Relaxed crystal structures

AlTiTaO6 (P42nm), relaxed in r2SCAN:
{"group": "P4_2nm", "cell": {"a": 4.575, "c": 8.867}, "sites": [["Al", "2a", 0, 0, 0], ["Ti", "2a", 0, 0, 0.331], ["Ta", "2a", 0, 0, 0.6661], ["O", "4c", 0.2992, 0.2992, -0.0011], ["O", "4c", 0.3045, 0.3045, 0.3378], ["O", "4c", 0.3082, 0.3082, 0.6624]]}

AlTiNbO6 (P42nm), relaxed in r2SCAN:
{"group": "P4_2nm", "cell": {"a": 4.578, "c": 8.86}, "sites": [["Al", "2a", 0, 0, 0], ["Ti", "2a", 0, 0, 0.3308], ["Nb", "2a", 0, 0, 0.666], ["O", "4c", 0.2994, 0.2994, -0.0011], ["O", "4c", 0.3047, 0.3047, 0.3384], ["O", "4c", 0.3087, 0.3087, 0.6625]]}

Al2Ti2TaNbO12 (Cm), relaxed in r2SCAN:
{"group": "Cm", "cell": {"a": 6.504, "b": 6.457, "c": 8.874, "beta": 90.09}, "sites": [["Al", "2a", 0, 0, 0], ["Al", "2a", 0.4924, 0, 0.5009], ["Ti", "2a", 0.0172, 0, 0.3313], ["Ti", "2a", 0.4713, 0, 0.8312], ["Ta", "2a", 0.9786, 0, 0.666], ["Nb", "2a", 0.5222, 0, 0.1656], ["O", "2a", 0.2963, 0, 0.0005], ["O", "2a", 0.2993, 0, 0.6624], ["O", "2a", 0.3009, 0, 0.3386], ["O", "2a", 0.6825, 0, 0.6622], ["O", "2a", 0.6883, 0, 0.3404], ["O", "2a", 0.6979, 0, 0.9964], ["O", "4b", 0.4943, 0.2994, 0.4992], ["O", "4b", 0.495, 0.3047, 0.838], ["O", "4b", 0.4955, 0.3086, 0.1626]]}

CuAlS2 (I-42d), relaxed in SCAN:
{"group": "I-42d", "cell": {"a": 5.279, "c": 10.47}, "sites": [["Cu", "4a", 0, 0, 0], ["Al", "4b", 0, 0, 0.5], ["S", "8d", 0.2564, 0.25, 0.125]]}

AlSnNbO6 (P42nm), relaxed in SCAN:
{"group": "P4_2nm", "cell": {"a": 4.627, "c": 9.088}, "sites": [["Al", "2a", 0, 0, 0], ["Sn", "2a", 0, 0, 0.3316], ["Nb", "2a", 0, 0, 0.6652], ["O", "4c", 0.2936, 0.2936, 0.0062], ["O", "4c", 0.313, 0.313, 0.3381], ["O", "4c", 0.3046, 0.3046, 0.6561]]}

AlHfNbO6 (P42nm), relaxed in SCAN:
{"group": "P4_2nm", "cell": {"a": 4.65, "c": 9.107}, "sites": [["Al", "2a", 0, 0, 0], ["Hf", "2a", 0, 0, 0.331], ["Nb", "2a", 0, 0, 0.666], ["O", "4c", 0.2958, 0.2958, 0.0086], ["O", "4c", 0.3135, 0.3135, 0.3402], ["O", "4c", 0.3035, 0.3035, 0.6563]]}

Al8Ti8Ta5Nb3O48 (Cm), relaxed in r2SCAN:
{"group": "Cm", "cell": {"a": 12.994, "b": 12.919, "c": 8.872, "beta": 90.07}, "sites": [["Al", "2a", 0, 0, 0], ["Al", "2a", 0.499, 0, -0.0002], ["Al", "4b", 0.2508, 0.2499, -0.0001], ["Al", "2a", 0.248, 0, 0.5], ["Al", "2a", 0.7468, 0, 0.5006], ["Al", "4b", 0.497, 0.25, 0.5007], ["Ti", "2a", 0.0071, 0, 0.3315], ["Ti", "2a", 0.5065, 0, 0.3307], ["Ti", "4b", 0.2592, 0.2502, 0.3312], ["Ti", "2a", 0.2387, 0, 0.83], ["Ti", "2a", 0.7378, 0, 0.8319], ["Ti", "4b", 0.4865, 0.2498, 0.8312], ["Ta", "2a", 0.4917, 0, 0.6656], ["Ta", "2a", 0.9909, 0, 0.6664], ["Ta", "4b", 0.7402, 0.25, 0.6658], ["Ta", "2a", 0.2575, 0, 0.1653], ["Nb", "2a", 0.7592, 0, 0.1662], ["Nb", "4b", 0.5119, 0.2499, 0.1655], ["O", "2a", 0.1486, 0, 0.0001], ["O", "2a", 0.6483, 0, -0.0003], ["O", "4b", 0.3988, 0.25, 0.0005], ["O", "2a", 0.1509, 0, 0.6622], ["O", "2a", 0.6507, 0, 0.6624], ["O", "4b", 0.4004, 0.2502, 0.6621], ["O", "2a", 0.1513, 0, 0.3376], ["O", "2a", 0.6507, 0, 0.3383], ["O", "4b", 0.4012, 0.2501, 0.3383], ["O", "2a", 0.3425, 0, 0.6622], ["O", "2a", 0.8424, 0, 0.6619], ["O", "4b", 0.592, 0.2501, 0.6621], ["O", "2a", 0.3458, 0, 0.3388], ["O", "2a", 0.8451, 0, 0.3397], ["O", "4b", 0.5949, 0.2501, 0.3404], ["O", "2a", 0.3496, 0, 0.9978], ["O", "2a", 0.849, 0, 0.9972], ["O", "4b", 0.5996, 0.2501, 0.9958], ["O", "4b", 0.2481, 0.1497, 0.4989], ["O", "4b", 0.7479, 0.1497, 0.4989], ["O", "4b", 0.498, 0.3998, 0.4988], ["O", "4b", 0.4979, 0.1004, 0.4992], ["O", "4b", 0.2484, 0.1523, 0.8378], ["O", "4b", 0.7483, 0.1524, 0.8378], ["O", "4b", 0.498, 0.4024, 0.838], ["O", "4b", 0.498, 0.0977, 0.8377], ["O", "4b", 0.2481, 0.1542, 0.1624], ["O", "4b", 0.7482, 0.1545, 0.1624], ["O", "4b", 0.4986, 0.4043, 0.1626], ["O", "4b", 0.4988, 0.0959, 0.1624]]}

Al8Ti8Ta5Nb3O48 (P1), relaxed in r2SCAN:
{"group": "P1", "cell": {"a": 9.162, "b": 9.163, "c": 8.871, "alpha": 90.02, "beta": 90.04, "gamma": 89.95}, "sites": [["Al", "1a", 0, 0, 0], ["Al", "1a", 0.5013, -0.0004, 0], ["Al", "1a", 0.0017, 0.5008, 0.0001], ["Al", "1a", 0.4993, 0.5029, 0.0007], ["Al", "1a", 0.247, 0.2484, 0.5006], ["Al", "1a", 0.7506, 0.2462, 0.5008], ["Al", "1a", 0.2505, 0.7482, 0.5002], ["Al", "1a", 0.7491, 0.7498, 0.4999], ["Ti", "1a", -0.0031, 0.0154, 0.3293], ["Ti", "1a", 0.5134, -0.0009, 0.3318], ["Ti", "1a", 0.0142, 0.4999, 0.3307], ["Ti", "1a", 0.4978, 0.5178, 0.3338], ["Ti", "1a", 0.2347, 0.2447, 0.8335], ["Ti", "1a", 0.7498, 0.2325, 0.8327], ["Ti", "1a", 0.249, 0.7347, 0.8301], ["Ti", "1a", 0.7361, 0.745, 0.8292], ["Ta", "1a", 1.0034, 0.9848, 0.6646], ["Ta", "1a", 0.4883, 1.0006, 0.6664], ["Ta", "1a", 0.9877, 0.4999, 0.6657], ["Nb", "1a", 0.503, 0.4808, 0.6671], ["Nb", "1a", 0.2645, 0.2545, 0.1675], ["Nb", "1a", 0.752, 0.2659, 0.1666], ["Ta", "1a", 0.2523, 0.7624, 0.1652], ["Ta", "1a", 0.7616, 0.754, 0.1648], ["O", "1a", 0.1489, 0.15, 0], ["O", "1a", 0.6504, 0.1491, -0.0001], ["O", "1a", 0.1505, 0.6492, 0.0004], ["O", "1a", 0.6489, 0.6506, 0.0007], ["O", "1a", 0.153, 0.1514, 0.6628], ["O", "1a", 0.6512, 0.154, 0.6627], ["O", "1a", 0.1518, 0.6531, 0.6623], ["O", "1a", 0.6542, 0.6515, 0.6622], ["O", "1a", 0.1506, 0.1535, 0.3379], ["O", "1a", 0.6535, 0.1508, 0.3381], ["O", "1a", 0.1542, 0.6508, 0.3376], ["O", "1a", 0.6512, 0.6541, 0.3377], ["O", "1a", 0.3451, 0.3424, 0.6619], ["O", "1a", 0.8426, 0.345, 0.6624], ["O", "1a", 0.3436, 0.8448, 0.6625], ["O", "1a", 0.8455, 0.8429, 0.6625], ["O", "1a", 0.3454, 0.3479, 0.3401], ["O", "1a", 0.8478, 0.3449, 0.3398], ["O", "1a", 0.3489, 0.8456, 0.3386], ["O", "1a", 0.8462, 0.8483, 0.3387], ["O", "1a", 0.3491, 0.3507, 0.9973], ["O", "1a", 0.8504, 0.3495, 0.9968], ["O", "1a", 0.3516, 0.8502, 0.998], ["O", "1a", 0.8509, 0.8509, 0.9978], ["O", "1a", 0.3985, 0.0999, 0.4973], ["O", "1a", 0.8998, 0.0987, 0.5019], ["O", "1a", 0.4, 0.5993, 0.5014], ["O", "1a", 0.8988, 0.6, 0.4969], ["O", "1a", 0.0993, 0.3992, 0.5011], ["O", "1a", 0.5999, 0.3989, 0.4954], ["O", "1a", 0.1013, 0.8977, 0.4968], ["O", "1a", 0.5999, 0.8998, 0.5012], ["O", "1a", 0.4018, 0.0972, 0.8394], ["O", "1a", 0.9026, 0.0961, 0.8369], ["O", "1a", 0.4022, 0.5968, 0.8373], ["O", "1a", 0.9017, 0.5967, 0.8394], ["O", "1a", 0.0968, 0.402, 0.8369], ["O", "1a", 0.5964, 0.4026, 0.8412], ["O", "1a", 0.0975, 0.9018, 0.8395], ["O", "1a", 0.5973, 0.9021, 0.8367], ["O", "1a", 0.405, 0.0949, 0.1625], ["O", "1a", 0.9036, 0.0964, 0.1616], ["O", "1a", 0.4027, 0.5963, 0.1624], ["O", "1a", 0.904, 0.5942, 0.1628], ["O", "1a", 0.0958, 0.4037, 0.1622], ["O", "1a", 0.5938, 0.4052, 0.1625], ["O", "1a", 0.0947, 0.9046, 0.1628], ["O", "1a", 0.5967, 0.9034, 0.1621]]}

Al3Ti4Ta2NbO20 (Cm), relaxed in r2SCAN:
{"group": "Cm", "cell": {"a": 6.485, "b": 6.475, "c": 14.808, "beta": 90.1}, "sites": [["Al", "2a", 0.003, 0, 0], ["Nb", "2a", 0.5243, 0, 0.0996], ["Ti", "2a", 0.0196, 0, 0.1973], ["Al", "2a", 0.4951, 0, 0.3023], ["Ta", "2a", 0.983, 0, 0.3964], ["Ti", "2a", 0.4716, 0, 0.5046], ["Ti", "2a", 0.9759, 0, 0.6017], ["Al", "2a", 0.4931, 0, 0.6986], ["Ta", "2a", 0.9831, 0, 0.8008], ["Ti", "2a", 0.476, 0, 0.8984], ["O", "2a", 0.2992, 0, 0.0001], ["O", "2a", 0.7009, 0, 0.998], ["O", "4b", 0.4987, 0.3085, 0.0972], ["O", "2a", 0.304, 0, 0.2032], ["O", "2a", 0.6912, 0, 0.2041], ["O", "4b", 0.4972, 0.2991, 0.2983], ["O", "2a", 0.3018, 0, 0.3986], ["O", "2a", 0.6869, 0, 0.3977], ["O", "4b", 0.4942, 0.3041, 0.5008], ["O", "2a", 0.2999, 0, 0.6023], ["O", "2a", 0.6884, 0, 0.6022], ["O", "4b", 0.4938, 0.2997, 0.7005], ["O", "2a", 0.3017, 0, 0.7974], ["O", "2a", 0.6846, 0, 0.797], ["O", "4b", 0.4976, 0.3045, 0.9032]]}

Al3Ti4Ta2NbO20 (Pnc2), relaxed in r2SCAN:
{"group": "Pnc2", "cell": {"a": 4.905, "b": 4.533, "c": 27.431}, "sites": [["Al", "2a", 0, 0, 0.034], ["Nb", "2b", 0.5, 0, 0.5687], ["Ti", "2a", 0, 0, 0.6339], ["Al", "2b", 0.5, 0, 0.1676], ["Ta", "2a", 0, 0, 0.232], ["Ti", "2b", 0.5, 0, 0.7707], ["Ti", "2a", 0, 0, 0.836], ["Al", "2b", 0.5, 0, 0.366], ["Ta", "2a", 0, 0, 0.4338], ["Ti", "2b", 0.5, 0, 0.9684], ["O", "4c", 0.6771, 0.2223, 0.0234], ["O", "4c", 0.1655, 0.2675, 0.0759], ["O", "4c", 0.669, 0.268, 0.1245], ["O", "4c", 0.1759, 0.2247, 0.1756], ["O", "4c", 0.6635, 0.2294, 0.223], ["O", "4c", 0.1671, 0.2749, 0.277], ["O", "4c", 0.6701, 0.2684, 0.3241], ["O", "4c", 0.1764, 0.224, 0.3763], ["O", "4c", 0.6636, 0.2293, 0.4229], ["O", "4c", 0.1659, 0.2752, 0.4779]]}

Al3Ti4Ta2NbO20 (C2/m), relaxed in r2SCAN:
{"group": "C2/m", "cell": {"a": 12.146, "b": 3.765, "c": 32.558, "beta": 107.4}, "sites": [["Ti", "4i", 0.1074, 0, 0.1497], ["Ti", "4i", 0.1962, 0, 0.0559], ["O", "4i", 0.1371, 0, 0], ["O", "4i", 0.266, 0, 0.1326], ["O", "4i", 0.0614, 0, 0.0737], ["O", "4i", 0.365, 0, 0.0605], ["Ta", "4i", 0.1091, 0, 0.3483], ["Al", "4i", 0.2004, 0, 0.2636], ["O", "4i", 0.1427, 0, 0.2057], ["O", "4i", 0.2645, 0, 0.3299], ["O", "4i", 0.0611, 0, 0.2753], ["O", "4i", 0.3608, 0, 0.2613], ["Nb", "4i", 0.1039, 0, 0.5469], ["Al", "4i", 0.2025, 0, 0.4648], ["O", "4i", 0.1431, 0, 0.4061], ["O", "4i", 0.2623, 0, 0.5281], ["O", "4i", 0.0575, 0, 0.4727], ["O", "4i", 0.3586, 0, 0.4597], ["Ta", "4i", 0.101, 0, 0.7429], ["Al", "4i", 0.1996, 0, 0.6634], ["O", "4i", 0.1394, 0, 0.6046], ["O", "4i", 0.2598, 0, 0.7267], ["O", "4i", 0.055, 0, 0.6716], ["O", "4i", 0.356, 0, 0.6581], ["Ti", "4i", 0.0937, 0, 0.9395], ["Ti", "4i", 0.2005, 0, 0.8608], ["O", "4i", 0.1298, 0, 0.8011], ["O", "4i", 0.2627, 0, 0.9287], ["O", "4i", 0.0554, 0, 0.8722], ["O", "4i", 0.3589, 0, 0.8569]]}
